Relaxed point defects in BaVF7 (Pa-3)

Each is one defect in a periodic cell, named by the atoms that it adds and removes. Nearby atoms may have rearranged, and its site needn't be the most stable one. Unless it was free, the lattice is the bulk crystal's, which may come from another functional.

One interstitial Li atom (Ba8F56LiV8, net moment 1 μB), relaxed in r2SCAN with the lattice free:
73
Lattice="9.7699 -0.0749 0.0856 -0.0744 9.848 -0.0293 0.0856 -0.0286 9.8112" pbc="T T T"
Ba 9.619 9.72 0.095
F 1.118 2.453 0.589
F 3.717 7.393 0.663
F 1.359 7.512 0.933
F 3.465 2.597 1.012
F 2.417 0.498 1.132
F 2.356 5.426 1.182
F 6.146 8.778 1.246
F 7.762 1.138 1.596
F 6.915 6.193 1.634
F 8.012 3.384 1.732
Li 5.416 7.478 2.072
V 2.156 2.116 2.179
V 2.596 7.023 2.152
F 8.618 8.297 2.327
F 5.548 1.284 2.426
F 5.892 3.612 2.444
F 9.368 5.801 2.46
F 4.319 5.985 2.481
F 0.591 1.103 2.562
F 1.022 3.416 2.696
V 7.071 2.242 2.811
F 3.768 8.257 2.83
V 7.923 6.837 3.032
F 1.512 8.074 3.115
F 3.208 3.181 3.208
F 2.761 0.958 3.428
F 2.225 5.919 3.507
F 6.355 7.6 3.721
F 7.416 0.596 3.853
F 8.403 2.715 3.924
F 7.432 5.34 4.016
F 6.081 2.475 4.475
F 8.913 7.269 4.571
Ba 4.935 4.843 4.918
Ba 4.97 9.782 4.885
Ba 0.127 4.826 4.963
Ba 9.774 -0.061 5.055
F 1.227 2.375 5.455
F 3.826 7.257 5.464
F 3.528 2.185 5.929
F 1.53 7.042 5.912
F 2.433 9.185 6.02
F 2.563 4.303 6.074
F 7.277 8.723 6.253
F 7.643 3.832 6.42
F 6.633 6.574 6.523
F 8.158 1.634 6.631
V 2.225 2.693 7.069
V 2.795 7.608 7.051
F 5.979 1.358 7.234
F 8.809 6.227 7.2
F 4.412 8.646 7.313
F 0.608 3.696 7.377
F 5.519 3.688 7.357
F 9.321 8.56 7.381
F 1.085 1.381 7.56
F 3.948 6.333 7.615
V 7.675 7.567 7.633
V 7.124 2.682 7.694
F 3.265 1.671 8.119
F 1.739 6.574 8.119
F 2.698 3.847 8.39
F 2.327 8.764 8.363
F 7.295 9.132 8.562
F 7.453 4.276 8.718
F 8.399 2.135 8.842
F 6.42 6.949 8.757
F 6.103 2.408 9.322
F 8.689 7.255 9.29
Ba 4.848 0.094 9.663
Ba 0.073 4.892 9.722
Ba 4.978 4.798 9.839
